Relaxed structures from a DFT study of a proton bound to O at the 180° domain wall on (100) in polar orthorhombic (Pca21) ZrO2

They can include metastable forms and reference structures, such as a clean host or a free molecule. Learned potentials proposed many of the starting structures, and made any amorphous part.

The defect with the wall at one place (HO128Zr64, charge +1), relaxed in r2SCAN+rVV10:
193
Lattice="5.0826 5.0604 0 -5.0826 5.0604 0 0.0006 -0.3005 42.2086" pbc="T T T"
O -1.271 3.921 0.135
O 3.811 3.921 0.135
O -3.85 6.171 0.482
O 1.233 6.171 0.482
Zr -0.187 2.457 1.175
Zr -0.187 7.517 1.175
Zr -2.692 4.814 1.478
Zr 2.391 4.815 1.478
O -1.036 5.915 2.12
O 4.046 5.915 2.12
O 1.116 3.443 2.497
O 1.116 8.503 2.497
O -1.436 3.472 2.764
O -1.436 8.532 2.764
O -3.515 5.848 3.2
O 1.568 5.848 3.2
Zr -0.178 4.813 3.808
Zr -0.178 9.874 3.808
Zr 2.373 2.424 4.112
Zr 2.373 7.484 4.112
O -0.93 1.41 4.703
O -0.93 6.47 4.704
O 1.108 3.786 5.15
O 1.108 8.847 5.15
O -1.433 3.789 5.396
O 3.65 3.789 5.396
O -3.455 6.462 5.866
O 1.628 6.463 5.866
Zr -0.176 2.416 6.442
Zr -0.176 7.477 6.441
Zr -2.714 4.784 6.751
Zr 2.369 4.785 6.751
O -0.905 5.789 7.323
O 4.178 5.789 7.323
O 1.114 3.407 7.799
O 1.114 8.468 7.799
O -1.43 3.405 8.034
O -1.43 8.466 8.034
O -3.451 5.781 8.513
O 1.633 5.781 8.514
Zr -0.168 4.762 9.075
Zr -0.168 9.822 9.075
Zr 2.369 2.399 9.386
Zr 2.369 7.459 9.386
O -0.92 1.367 9.971
O -0.92 6.428 9.971
O 1.106 3.749 10.437
O 1.106 8.809 10.437
O -1.43 3.747 10.686
O 3.653 3.747 10.686
O -3.468 6.422 11.132
O 1.614 6.422 11.132
Zr -0.173 2.362 11.715
Zr -0.173 7.422 11.715
Zr -2.725 4.753 12.019
Zr 2.358 4.753 12.019
O -0.976 5.786 12.649
O 4.107 5.786 12.649
O 1.109 3.388 13.063
O 1.109 8.448 13.064
O -1.428 3.367 13.338
O -1.428 8.428 13.338
O -3.581 5.818 13.714
O 1.501 5.818 13.714
Zr -0.146 4.716 14.356
Zr -0.146 9.777 14.357
Zr 2.367 2.344 14.645
Zr 2.367 7.405 14.645
O -1.318 6.044 15.371
O 3.765 6.044 15.372
O -3.826 3.773 15.694
O 1.256 3.773 15.693
O -1.267 3.559 15.966
O -1.267 8.62 15.966
O 1.309 1.296 16.312
O 1.309 6.356 16.313
Zr -2.378 4.992 16.98
Zr 2.703 4.992 16.98
Zr 0.126 2.621 17.271
Zr 0.126 7.681 17.271
O -1.514 1.513 17.966
O -1.513 6.573 17.965
O -3.669 3.962 18.327
O 1.413 3.963 18.324
O -1.123 3.954 18.592
O 3.958 3.953 18.594
O 0.952 1.553 19.039
O 0.952 6.617 19.042
Zr -2.371 2.579 19.606
Zr 2.709 2.579 19.605
Zr -4.924 4.962 19.912
Zr 0.158 4.97 19.914
O -1.639 5.968 20.538
O 3.449 5.968 20.541
O -3.663 3.587 20.99
O 1.419 3.592 20.977
O -1.119 3.574 21.208
O -1.114 8.631 21.22
O 0.891 0.888 21.716
O 0.883 5.955 21.733
Zr -2.38 4.94 22.231
Zr 2.706 4.938 22.24
Zr 0.154 2.57 22.54
Zr 0.154 7.643 22.569
O -1.657 6.627 23.148
O -1.671 1.569 23.151
O 1.419 3.924 23.621
O -3.656 3.932 23.66
O -1.123 3.939 23.82
O 3.962 3.95 23.852
O 0.852 1.58 24.372
O 0.865 6.625 24.428
Zr -2.368 2.559 24.889
Zr 2.703 2.56 24.884
Zr 0.142 4.88 25.132
Zr -4.899 4.918 25.195
O -1.699 5.906 25.75
O 3.385 5.916 25.782
O -3.637 3.518 26.332
O 1.452 3.596 26.279
O -1.085 3.566 26.465
O -1.077 8.604 26.469
O 0.846 0.835 27.006
O 0.775 5.878 27.084
Zr -2.359 4.947 27.53
Zr 2.816 4.895 27.537
H 0.459 5.32 27.817
Zr 0.178 2.556 27.86
Zr 0.184 7.774 27.933
O -1.678 1.588 28.386
O -1.657 6.663 28.386
O 1.444 3.994 28.89
O -3.622 4.003 28.972
O -1.079 3.963 29.092
O 4.003 3.969 29.105
O 0.871 1.608 29.638
O 0.865 6.652 29.612
Zr -2.345 2.578 30.193
Zr 2.722 2.557 30.196
Zr 0.187 4.932 30.546
Zr -4.881 4.955 30.56
O -1.664 5.922 31.032
O 3.428 5.928 31.032
O -3.628 3.54 31.572
O 1.452 3.546 31.556
O -1.084 3.559 31.749
O -1.087 8.619 31.744
O 0.9 0.861 32.271
O 0.892 5.919 32.262
Zr -2.352 4.904 32.85
Zr 2.727 4.91 32.838
Zr 0.184 2.557 33.171
Zr 0.185 7.617 33.164
O -1.645 1.55 33.671
O -1.646 6.61 33.671
O -3.636 3.926 34.199
O 1.447 3.925 34.193
O -1.097 3.909 34.4
O 3.985 3.911 34.395
O 0.898 1.542 34.893
O 0.9 6.601 34.89
Zr -2.358 2.535 35.482
Zr 2.726 2.538 35.479
Zr -4.895 4.9 35.796
Zr 0.189 4.902 35.796
O -1.63 5.907 36.325
O 3.452 5.905 36.325
O -3.638 3.519 36.825
O 1.445 3.52 36.823
O -1.095 3.533 37.054
O -1.095 8.593 37.053
O 0.934 0.844 37.501
O 0.935 5.905 37.501
Zr -2.364 4.89 38.12
Zr 2.719 4.89 38.12
Zr 0.189 2.502 38.427
Zr 0.189 7.563 38.428
O -1.565 1.475 38.993
O -1.565 6.536 38.993
O -3.637 3.853 39.451
O 1.446 3.852 39.45
O -1.106 3.874 39.711
O 3.977 3.873 39.711
O 1.046 1.403 40.079
O 1.046 6.464 40.079
Zr -2.384 2.506 40.754
Zr 2.698 2.506 40.754
Zr -4.885 4.862 41.059
Zr 0.198 4.862 41.059
O -1.22 1.151 41.715
O -1.22 6.211 41.715
O 1.284 3.396 42.076
O 1.284 8.457 42.076

The defect with the wall at one place (HO128Zr64, charge +1), relaxed in r2SCAN+rVV10:
193
Lattice="5.0826 5.0604 0 -5.0826 5.0604 0 0.0006 -0.3005 42.2086" pbc="T T T"
O -1.285 3.897 0.137
O 3.798 3.898 0.138
O -3.858 6.166 0.472
O 1.225 6.166 0.472
Zr -0.17 2.468 1.159
Zr -0.17 7.528 1.159
Zr -2.678 4.84 1.447
Zr 2.405 4.84 1.447
O -1.036 5.946 2.13
O 4.046 5.946 2.13
O 1.121 3.495 2.492
O 1.121 8.556 2.491
O -1.424 3.509 2.764
O -1.424 8.569 2.765
O -3.505 5.907 3.198
O 1.578 5.907 3.199
Zr -0.175 4.88 3.784
Zr 4.908 4.88 3.784
Zr 2.378 2.489 4.09
Zr 2.378 7.549 4.089
O -0.914 1.489 4.706
O -0.914 6.549 4.706
O 1.119 3.869 5.149
O 1.119 8.929 5.148
O -1.427 3.883 5.386
O 3.656 3.882 5.387
O -3.44 6.561 5.879
O 1.642 6.561 5.88
Zr -0.165 2.523 6.415
Zr -0.164 7.583 6.415
Zr -2.7 4.881 6.73
Zr 2.382 4.881 6.73
O -0.887 0.835 7.316
O -0.886 5.896 7.317
O 1.115 3.532 7.807
O 1.116 8.591 7.804
O -1.425 3.517 8.016
O -1.423 8.579 8.017
O -3.415 5.902 8.535
O 1.668 5.899 8.537
Zr -0.166 4.907 9.046
Zr 4.918 4.906 9.044
Zr 2.376 2.549 9.366
Zr 2.376 7.602 9.368
O -0.866 1.55 9.945
O -0.871 6.61 9.948
O -3.968 3.916 10.444
O 1.114 3.922 10.457
O -1.428 3.93 10.639
O 3.65 3.933 10.651
O -3.409 6.629 11.18
O 1.68 6.62 11.195
Zr -0.164 2.556 11.67
Zr -0.167 7.618 11.679
Zr -2.702 4.925 11.987
Zr 2.38 4.912 12.015
O -0.873 0.861 12.579
O -0.859 5.918 12.58
O 1.107 3.558 13.112
O 1.115 8.627 13.071
O -1.425 3.554 13.256
O -1.428 8.603 13.288
O -3.387 5.907 13.821
O 1.681 5.923 13.876
Zr -0.176 4.933 14.329
Zr 4.917 4.931 14.325
Zr -2.688 2.613 14.574
Zr 2.353 2.576 14.637
O -0.84 1.59 15.187
O -0.843 6.64 15.22
O -3.997 3.899 15.723
O 1.091 3.976 15.776
O -1.459 3.927 15.906
O 3.615 3.95 15.909
O 1.695 1.599 16.449
O 1.765 6.675 16.524
Zr -0.184 2.546 16.971
Zr -0.278 7.658 16.977
Zr -2.722 4.936 17.301
H 2.077 7.232 17.258
Zr 2.355 4.78 17.375
O -0.888 0.831 17.829
O -0.865 5.906 17.828
O 1.097 8.556 18.33
O 1.079 3.489 18.413
O -1.462 3.532 18.537
O 3.621 3.525 18.549
O -3.417 5.884 19.076
O 1.671 5.902 19.051
Zr -0.196 4.914 19.635
Zr 4.902 4.935 19.638
Zr 2.339 2.535 20.001
Zr 2.354 7.618 19.987
O -0.885 1.563 20.48
O -0.895 6.617 20.479
O -3.992 3.943 20.993
O 1.088 3.95 21.009
O -1.454 3.928 21.198
O 3.631 3.928 21.194
O 1.629 1.564 21.704
O 1.638 6.627 21.695
Zr -0.187 2.587 22.297
Zr -0.183 7.642 22.285
Zr -2.726 4.934 22.61
Zr 2.356 4.934 22.603
O -0.916 0.896 23.13
O -0.917 5.956 23.13
O 1.095 3.571 23.633
O 1.095 8.633 23.627
O -1.443 3.591 23.861
O 3.64 3.589 23.858
O -3.47 5.967 24.308
O 1.612 5.968 24.305
Zr -0.18 4.971 24.932
Zr 4.9 4.969 24.929
Zr -2.734 2.577 25.239
Zr 2.349 2.579 25.239
O -0.977 1.555 25.808
O -0.976 6.617 25.809
O -3.982 3.952 26.25
O 1.101 3.953 26.252
O -1.436 3.964 26.519
O 3.646 3.964 26.519
O 1.491 1.513 26.881
O 1.49 6.572 26.88
Zr -0.149 2.622 27.573
Zr -0.149 7.683 27.573
Zr -2.725 4.992 27.863
Zr 2.357 4.991 27.864
O -1.33 1.294 28.534
O -1.33 6.355 28.534
O 1.246 3.558 28.878
O 1.246 8.619 28.878
O -1.278 3.773 29.154
O 3.805 3.773 29.154
O -3.783 6.042 29.476
O 1.299 6.042 29.475
Zr -2.387 2.342 30.2
Zr -2.387 7.402 30.201
Zr 0.126 4.714 30.488
Zr 0.126 9.775 30.488
O -1.516 5.821 31.136
O 3.567 5.821 31.136
O 1.406 3.366 31.506
O 1.406 8.426 31.505
O -1.13 3.389 31.787
O -1.13 8.45 31.787
O -4.12 5.786 32.194
O 0.963 5.787 32.193
Zr -2.378 4.753 32.828
Zr 2.704 4.753 32.828
Zr 0.154 2.357 33.128
Zr 0.154 7.418 33.128
O -1.622 6.411 33.724
O 3.461 6.411 33.723
O -3.673 3.741 34.155
O 1.409 3.741 34.155
O -1.127 3.742 34.419
O 3.955 3.742 34.419
O 0.917 1.358 34.865
O 0.917 6.418 34.865
Zr -2.388 2.396 35.464
Zr -2.388 7.456 35.464
Zr -4.929 4.759 35.767
Zr 0.153 4.759 35.767
O -1.624 5.797 36.353
O 3.459 5.797 36.353
O -3.668 3.411 36.804
O 1.415 3.411 36.804
O -1.131 3.415 37.068
O -1.131 8.475 37.068
O 0.923 0.745 37.495
O 0.923 5.805 37.495
Zr -2.385 4.798 38.103
Zr 2.698 4.798 38.103
Zr 0.167 2.402 38.403
Zr 0.167 7.462 38.403
O -1.573 1.368 39.025
O -1.573 6.428 39.025
O -3.667 3.766 39.434
O 1.416 3.766 39.435
O -1.13 3.788 39.718
O 3.953 3.787 39.719
O 1.034 1.332 40.08
O 1.034 6.393 40.081
Zr -2.41 2.44 40.744
Zr 2.673 2.44 40.744
Zr -4.921 4.814 41.029
Zr 0.162 4.814 41.029
O -1.231 1.116 41.744
O -1.231 6.176 41.744
O 1.274 3.386 42.067
O 1.274 8.446 42.067

The defect with the wall at one place (HO128Zr64, charge +1), relaxed in r2SCAN+rVV10:
193
Lattice="5.0826 5.0604 0 -5.0826 5.0604 0 0.0006 -0.3005 42.2086" pbc="T T T"
O -1.276 3.913 0.135
O 3.807 3.913 0.135
O -3.856 6.161 0.487
O 1.227 6.161 0.487
Zr -0.191 2.448 1.165
Zr -0.191 7.508 1.165
Zr -2.694 4.805 1.468
Zr 2.389 4.805 1.469
O -1.041 5.908 2.125
O 4.041 5.908 2.125
O 1.113 3.435 2.496
O 1.113 8.495 2.496
O -1.439 3.462 2.764
O -1.439 8.522 2.764
O -3.517 5.838 3.205
O 1.566 5.838 3.205
Zr -0.181 4.806 3.797
Zr -0.181 9.866 3.798
Zr 2.37 2.416 4.102
Zr 2.371 7.477 4.102
O -0.934 1.4 4.707
O -0.934 6.46 4.707
O 1.104 3.776 5.149
O 1.104 8.836 5.15
O -1.435 3.782 5.395
O 3.647 3.783 5.395
O -3.457 6.455 5.87
O 1.626 6.455 5.871
Zr -0.179 2.407 6.431
Zr -0.179 7.467 6.431
Zr -2.717 4.775 6.741
Zr 2.365 4.775 6.741
O -0.908 5.78 7.326
O 4.175 5.78 7.326
O 1.11 3.4 7.799
O 1.11 8.46 7.799
O -1.434 3.394 8.032
O -1.434 8.455 8.033
O -3.453 5.771 8.517
O 1.631 5.771 8.518
Zr -0.172 4.753 9.064
Zr -0.172 9.814 9.064
Zr 2.365 2.392 9.376
Zr 2.364 7.452 9.376
O -0.925 1.358 9.974
O -0.922 6.42 9.973
O 1.101 3.739 10.436
O 1.101 8.799 10.439
O -1.434 3.741 10.683
O 3.648 3.741 10.685
O -3.47 6.414 11.136
O 1.612 6.416 11.139
Zr -0.177 2.352 11.703
Zr -0.177 7.414 11.705
Zr -2.73 4.742 12.01
Zr 2.355 4.745 12.009
O -0.978 5.776 12.65
O 4.105 5.776 12.653
O 1.106 3.381 13.059
O 1.104 8.439 13.069
O -1.433 3.353 13.332
O -1.43 8.418 13.335
O -3.583 5.808 13.717
O 1.503 5.807 13.726
Zr -0.15 4.704 14.342
Zr -0.149 9.769 14.347
Zr 2.367 2.338 14.63
Zr 2.362 7.399 14.641
O -1.32 6.033 15.368
O 3.77 6.042 15.38
O -3.825 3.77 15.703
O 1.258 3.764 15.685
O -1.268 3.551 15.953
O -1.261 8.61 15.966
O 1.314 1.288 16.312
O 1.307 6.355 16.339
Zr -2.374 4.989 16.961
Zr 2.707 4.985 16.973
Zr 0.118 2.602 17.246
Zr 0.123 7.687 17.28
O -1.526 1.511 17.97
O -1.504 6.565 17.965
O 1.401 3.962 18.306
O -3.667 3.969 18.35
O -1.13 3.944 18.563
O 3.955 3.956 18.597
O 0.936 1.572 19.044
O 0.942 6.627 19.113
Zr -2.362 2.583 19.618
Zr 2.705 2.583 19.613
Zr 0.131 4.932 19.844
Zr -4.906 4.966 19.912
O -1.663 5.96 20.51
O 3.423 5.969 20.542
O -3.643 3.561 21.039
O 1.448 3.642 20.978
O -1.087 3.607 21.202
O -1.08 8.645 21.206
O 0.871 0.889 21.711
O 0.795 5.925 21.798
Zr 2.816 4.929 22.268
Zr -2.357 4.982 22.261
H 0.462 5.364 22.523
Zr 0.174 2.59 22.582
Zr 0.181 7.808 22.658
O -1.668 1.617 23.123
O -1.645 6.691 23.124
O 1.438 4.022 23.608
O -3.626 4.034 23.693
O -1.083 3.994 23.825
O 3.999 4.001 23.837
O 0.87 6.681 24.336
O 0.875 1.635 24.359
Zr -2.346 2.61 24.922
Zr 2.721 2.588 24.924
Zr -4.884 4.988 25.288
Zr 0.184 4.967 25.271
O -1.666 5.954 25.761
O 3.427 5.961 25.761
O -3.631 3.574 26.299
O 1.45 3.582 26.28
O -1.087 3.591 26.475
O -1.089 8.651 26.469
O 0.896 0.894 27
O 0.886 5.951 26.992
Zr -2.354 4.936 27.577
Zr 2.725 4.942 27.565
Zr 0.18 2.592 27.898
Zr 0.181 7.651 27.892
O -1.656 1.59 28.392
O -1.656 6.649 28.392
O -3.637 3.959 28.93
O 1.445 3.958 28.924
O -1.096 3.946 29.118
O 3.985 3.948 29.114
O 0.881 1.579 29.63
O 0.883 6.638 29.628
Zr -2.36 2.567 30.203
Zr 2.725 2.569 30.2
Zr -4.901 4.932 30.526
Zr 0.183 4.934 30.526
O -1.659 5.92 31.032
O 3.423 5.919 31.033
O -3.642 3.542 31.56
O 1.442 3.543 31.558
O -1.097 3.552 31.757
O -1.097 8.612 31.756
O 0.891 0.854 32.264
O 0.891 5.915 32.264
Zr -2.365 4.905 32.835
Zr 2.718 4.904 32.835
Zr 0.177 2.547 33.156
Zr 0.177 7.608 33.157
O -1.649 1.541 33.675
O -1.649 6.601 33.675
O -3.642 3.914 34.193
O 1.44 3.914 34.192
O -1.104 3.903 34.402
O 3.978 3.903 34.402
O 0.896 1.531 34.893
O 0.896 6.591 34.893
Zr -2.363 2.529 35.471
Zr 2.719 2.528 35.471
Zr -4.9 4.892 35.785
Zr 0.182 4.892 35.785
O -1.633 5.901 36.33
O 3.45 5.901 36.33
O -3.643 3.514 36.821
O 1.439 3.514 36.821
O -1.101 3.524 37.055
O -1.101 8.584 37.055
O 0.93 0.836 37.505
O 0.93 5.896 37.505
Zr -2.368 4.883 38.111
Zr 2.715 4.884 38.11
Zr 0.185 2.496 38.417
Zr 0.185 7.556 38.417
O -1.567 1.466 38.999
O -1.567 6.526 38.999
O -3.641 3.842 39.449
O 1.442 3.842 39.449
O -1.11 3.867 39.712
O 3.972 3.866 39.712
O 1.042 1.396 40.084
O 1.041 6.456 40.084
Zr -2.387 2.497 40.744
Zr 2.696 2.497 40.744
Zr -4.889 4.854 41.049
Zr 0.193 4.854 41.049
O -1.226 1.14 41.72
O -1.225 6.201 41.72
O 1.28 3.388 42.075
O 1.28 8.449 42.075

The defect with the wall at one place (HO128Zr64, charge +1), relaxed in r2SCAN+rVV10:
193
Lattice="5.0826 5.0604 0 -5.0826 5.0604 0 0.0006 -0.3005 42.2086" pbc="T T T"
O -1.278 3.906 0.135
O 3.804 3.906 0.135
O -3.855 6.17 0.471
O 1.228 6.17 0.472
Zr -0.173 2.468 1.168
Zr -0.173 7.529 1.168
Zr -2.681 4.837 1.46
Zr 2.401 4.837 1.46
O -1.035 5.941 2.122
O 4.047 5.942 2.122
O 1.118 3.487 2.493
O 1.118 8.548 2.493
O -1.428 3.506 2.764
O -1.428 8.566 2.764
O -3.509 5.9 3.194
O 1.574 5.899 3.194
Zr -0.179 4.872 3.794
Zr 4.904 4.872 3.794
Zr 2.372 2.481 4.099
Zr 2.373 7.541 4.099
O -0.921 1.48 4.7
O -0.921 6.539 4.701
O 1.112 3.86 5.147
O 1.112 8.92 5.147
O -1.433 3.868 5.388
O 3.65 3.869 5.388
O -3.451 6.546 5.87
O 1.631 6.547 5.87
Zr -0.172 2.509 6.426
Zr -0.172 7.569 6.426
Zr -2.71 4.869 6.738
Zr 2.372 4.869 6.738
O -0.901 5.884 7.314
O 4.182 5.884 7.314
O 1.108 3.514 7.8
O 1.108 8.574 7.8
O -1.432 3.507 8.022
O -1.432 8.568 8.022
O -3.437 5.889 8.52
O 1.648 5.888 8.521
Zr -0.175 4.89 9.056
Zr 4.908 4.89 9.056
Zr 2.365 2.522 9.374
Zr 2.365 7.582 9.374
O -0.898 1.519 9.951
O -0.897 6.58 9.951
O -3.978 3.895 10.44
O 1.105 3.896 10.439
O -1.437 3.901 10.66
O 3.645 3.901 10.661
O -3.445 6.588 11.158
O 1.637 6.588 11.159
Zr -0.176 2.536 11.691
Zr -0.176 7.596 11.691
Zr -2.724 4.895 12.005
Zr 2.359 4.897 12.005
O -0.919 0.864 12.601
O -0.922 5.924 12.601
O 1.095 3.547 13.072
O 1.094 8.606 13.077
O -1.444 3.54 13.313
O 3.642 3.545 13.312
O -3.472 5.925 13.771
O 1.611 5.928 13.778
Zr -0.185 4.93 14.332
Zr 4.901 4.928 14.329
Zr 2.348 2.542 14.634
Zr 2.342 7.604 14.641
O -0.986 1.505 15.277
O -0.975 6.576 15.277
O -3.991 3.897 15.707
O 1.094 3.896 15.693
O -1.443 3.927 15.956
O 3.639 3.929 15.969
O 1.499 1.467 16.345
O 1.495 6.53 16.378
Zr -0.162 2.559 16.953
Zr -0.166 7.63 16.978
Zr -2.734 4.937 17.267
Zr 2.359 4.934 17.274
O -1.321 1.227 18.006
O -1.311 6.277 17.998
O 1.244 3.497 18.311
O 1.254 8.556 18.352
O -1.276 3.703 18.562
O 3.811 3.71 18.602
O -3.78 5.978 18.947
O 1.314 5.967 19.026
Zr -2.361 2.277 19.611
Zr -2.38 7.337 19.618
Zr 0.091 4.604 19.835
Zr 0.144 9.691 19.902
O -1.527 5.74 20.569
O 3.554 5.744 20.601
O 1.444 3.338 20.955
O 1.433 8.307 21.013
O -1.09 3.335 21.215
O -1.081 8.372 21.224
O -4.138 5.692 21.669
O 0.857 5.655 21.779
Zr -2.339 4.727 22.259
Zr 2.832 4.67 22.272
H 0.49 5.086 22.48
Zr 0.185 2.301 22.572
Zr 0.192 7.524 22.661
O -1.608 6.411 23.151
O 3.448 6.399 23.15
O 1.446 3.753 23.59
O -3.62 3.773 23.675
O -1.072 3.731 23.832
O -1.073 8.799 23.842
O 0.906 1.372 24.343
O 0.904 6.423 24.333
Zr -2.337 2.378 24.927
Zr -2.359 7.415 24.927
Zr -4.881 4.749 25.287
Zr 0.185 4.73 25.266
O -1.65 5.73 25.769
O 3.447 5.736 25.769
O 1.453 3.363 26.274
O 1.457 8.418 26.296
O -1.086 3.371 26.482
O -1.089 8.429 26.475
O -4.181 5.746 26.994
O 0.891 5.74 26.988
Zr -2.346 4.737 27.579
Zr 2.732 4.742 27.566
Zr 0.185 2.384 27.899
Zr 0.186 7.442 27.893
O -1.652 6.451 28.4
O 3.431 6.452 28.398
O -3.637 3.769 28.927
O 1.445 3.768 28.92
O -1.092 3.756 29.121
O -1.093 8.82 29.116
O 0.89 1.396 29.632
O 0.891 6.455 29.63
Zr -2.362 2.4 30.206
Zr -2.359 7.463 30.203
Zr -4.904 4.759 30.528
Zr 0.18 4.761 30.529
O -1.654 5.76 31.036
O 3.429 5.758 31.036
O 1.442 3.389 31.559
O 1.442 8.448 31.561
O -1.101 3.398 31.761
O -1.1 8.457 31.759
O 0.886 0.706 32.265
O 0.887 5.767 32.265
Zr -2.364 4.77 32.837
Zr 2.719 4.77 32.838
Zr 0.177 2.405 33.158
Zr 0.177 7.467 33.159
O -1.653 1.411 33.679
O -1.653 6.471 33.68
O -3.648 3.791 34.192
O 1.435 3.79 34.191
O -1.105 3.781 34.404
O 3.978 3.781 34.403
O 0.897 1.415 34.895
O 0.898 6.474 34.895
Zr -2.371 2.427 35.474
Zr -2.371 7.487 35.473
Zr -4.908 4.786 35.788
Zr 0.174 4.785 35.787
O -1.633 5.806 36.333
O 3.449 5.806 36.333
O -3.648 3.424 36.822
O 1.435 3.424 36.822
O -1.11 3.435 37.059
O -1.11 8.496 37.059
O 0.921 0.754 37.506
O 0.921 5.814 37.506
Zr -2.371 4.813 38.112
Zr 2.712 4.813 38.112
Zr 0.181 2.423 38.419
Zr 0.18 7.483 38.419
O -1.574 1.397 39.01
O -1.574 6.457 39.009
O -3.653 3.791 39.445
O 1.43 3.791 39.445
O -1.117 3.807 39.714
O 3.966 3.807 39.714
O 1.037 1.353 40.083
O 1.036 6.414 40.084
Zr -2.401 2.458 40.752
Zr 2.682 2.458 40.752
Zr -4.908 4.826 41.044
Zr 0.174 4.827 41.044
O -1.226 1.125 41.733
O -1.227 6.186 41.733
O 1.281 3.389 42.073
O 1.28 8.449 42.072

The defect with the wall at one place (HO128Zr64, charge +1), relaxed in r2SCAN+rVV10:
193
Lattice="5.0826 5.0604 0 -5.0826 5.0604 0 0.0006 -0.3005 42.2086" pbc="T T T"
O -1.28 3.913 0.132
O 3.803 3.913 0.132
O -3.859 6.159 0.488
O 1.224 6.159 0.488
Zr -0.195 2.446 1.161
Zr -0.195 7.506 1.161
Zr -2.697 4.802 1.467
Zr 2.385 4.802 1.467
O -1.042 5.902 2.123
O 4.041 5.902 2.123
O 1.11 3.43 2.496
O 1.11 8.49 2.496
O -1.443 3.455 2.759
O -1.443 8.516 2.759
O -3.516 5.831 3.207
O 1.567 5.83 3.208
Zr -0.184 4.799 3.793
Zr -0.184 9.86 3.793
Zr 2.369 2.412 4.099
Zr 2.369 7.472 4.099
O -0.93 1.398 4.702
O -0.93 6.459 4.702
O 1.102 3.77 5.151
O 1.102 8.831 5.151
O -1.438 3.779 5.386
O 3.644 3.779 5.387
O -3.449 6.452 5.875
O 1.633 6.452 5.875
Zr -0.18 2.4 6.425
Zr -0.18 7.461 6.425
Zr -2.718 4.765 6.738
Zr 2.365 4.765 6.738
O -0.895 5.762 7.314
O 4.188 5.761 7.314
O 1.108 3.388 7.803
O 1.108 8.448 7.803
O -1.438 3.379 8.016
O -1.438 8.44 8.017
O -3.435 5.752 8.528
O 1.649 5.751 8.528
Zr -0.173 4.741 9.053
Zr -0.173 9.803 9.054
Zr 2.368 2.384 9.373
Zr 2.369 7.445 9.373
O -0.892 1.371 9.945
O -0.891 6.431 9.944
O 1.102 3.736 10.447
O 1.101 8.796 10.446
O -1.436 3.743 10.652
O 3.647 3.741 10.654
O -3.425 6.425 11.168
O 1.656 6.424 11.168
Zr -0.177 2.354 11.686
Zr -0.177 7.413 11.683
Zr -2.719 4.721 12.005
Zr 2.362 4.721 12.007
O -0.89 5.718 12.587
O 4.197 5.714 12.584
O 1.106 3.339 13.083
O 1.103 8.402 13.081
O -1.439 3.329 13.287
O -1.436 8.395 13.294
O -3.435 5.702 13.805
O 1.646 5.703 13.803
Zr -0.176 4.695 14.321
Zr -0.171 9.752 14.318
Zr 2.368 2.343 14.639
Zr 2.355 7.402 14.632
O -0.92 1.302 15.231
O -0.902 6.376 15.239
O 1.1 3.689 15.719
O 1.088 8.738 15.717
O -1.444 3.694 15.924
O 3.644 3.68 15.962
O -3.467 6.362 16.405
O 1.64 6.373 16.43
Zr -0.184 2.287 16.927
Zr -0.174 7.348 16.98
Zr -2.751 4.687 17.257
Zr 2.373 4.692 17.289
O -0.974 5.68 17.89
O 4.153 5.695 17.914
O 1.115 3.294 18.334
O 1.095 8.399 18.354
O -1.453 3.239 18.534
O -1.418 8.36 18.629
O -3.517 5.735 19.026
O 1.474 5.761 19.007
Zr -0.168 4.551 19.52
Zr -0.132 9.735 19.645
Zr 2.398 2.293 19.94
Zr 2.357 7.375 19.885
O -1.193 6 20.637
O 3.699 5.984 20.611
O -3.799 3.711 21.026
O 1.279 3.75 20.961
O -1.248 3.523 21.171
H 0.277 6.051 21.235
O -1.232 8.597 21.264
O 1.33 1.261 21.589
O 1.168 6.298 21.621
Zr 2.732 4.943 22.287
Zr -2.315 4.987 22.269
Zr 0.143 2.619 22.564
Zr 0.145 7.838 22.712
O -1.606 1.572 23.153
O -1.514 6.624 23.22
O 1.417 4.002 23.596
O -3.641 4.081 23.665
O -1.099 3.971 23.833
O 3.96 4.014 23.878
O 0.893 1.622 24.316
O 0.944 6.694 24.327
Zr -2.341 2.616 24.934
Zr 2.696 2.594 24.936
Zr 0.168 5.006 25.232
Zr -4.896 5.014 25.292
O -1.655 5.976 25.783
O 3.45 5.996 25.792
O -3.64 3.601 26.287
O 1.429 3.617 26.26
O -1.093 3.616 26.481
O -1.106 8.669 26.486
O 0.913 0.933 26.984
O 0.887 5.979 26.972
Zr -2.357 4.95 27.579
Zr 2.708 4.959 27.568
Zr 0.166 2.611 27.893
Zr 0.169 7.663 27.888
O -1.657 1.6 28.4
O -1.654 6.657 28.404
O -3.65 3.97 28.924
O 1.431 3.967 28.918
O -1.108 3.958 29.124
O 3.971 3.961 29.122
O 0.877 1.587 29.626
O 0.882 6.643 29.622
Zr -2.369 2.577 30.204
Zr 2.715 2.579 30.201
Zr -4.912 4.944 30.523
Zr 0.172 4.947 30.527
O -1.664 5.934 31.038
O 3.418 5.933 31.038
O -3.652 3.555 31.557
O 1.431 3.557 31.556
O -1.107 3.564 31.76
O -1.107 8.623 31.759
O 0.885 0.867 32.264
O 0.885 5.928 32.264
Zr -2.374 4.915 32.835
Zr 2.709 4.914 32.836
Zr 0.168 2.557 33.155
Zr 0.168 7.618 33.156
O -1.655 1.548 33.678
O -1.655 6.609 33.678
O -3.65 3.921 34.193
O 1.432 3.921 34.192
O -1.113 3.911 34.404
O 3.97 3.912 34.404
O 0.889 1.538 34.894
O 0.889 6.598 34.894
Zr -2.37 2.535 35.471
Zr 2.712 2.535 35.471
Zr -4.907 4.899 35.784
Zr 0.175 4.899 35.784
O -1.639 5.907 36.332
O 3.444 5.907 36.332
O -3.65 3.52 36.822
O 1.433 3.52 36.821
O -1.107 3.529 37.056
O -1.107 8.59 37.056
O 0.925 0.841 37.505
O 0.924 5.901 37.505
Zr -2.374 4.888 38.109
Zr 2.709 4.888 38.109
Zr 0.179 2.5 38.416
Zr 0.179 7.561 38.416
O -1.572 1.469 38.999
O -1.572 6.53 38.999
O -3.645 3.845 39.449
O 1.438 3.845 39.449
O -1.115 3.87 39.711
O 3.968 3.87 39.711
O 1.036 1.398 40.084
O 1.036 6.458 40.084
Zr -2.39 2.498 40.742
Zr 2.692 2.498 40.742
Zr -4.893 4.854 41.047
Zr 0.19 4.854 41.047
O -1.229 1.14 41.719
O -1.229 6.201 41.719
O 1.275 3.387 42.075
O 1.275 8.447 42.075
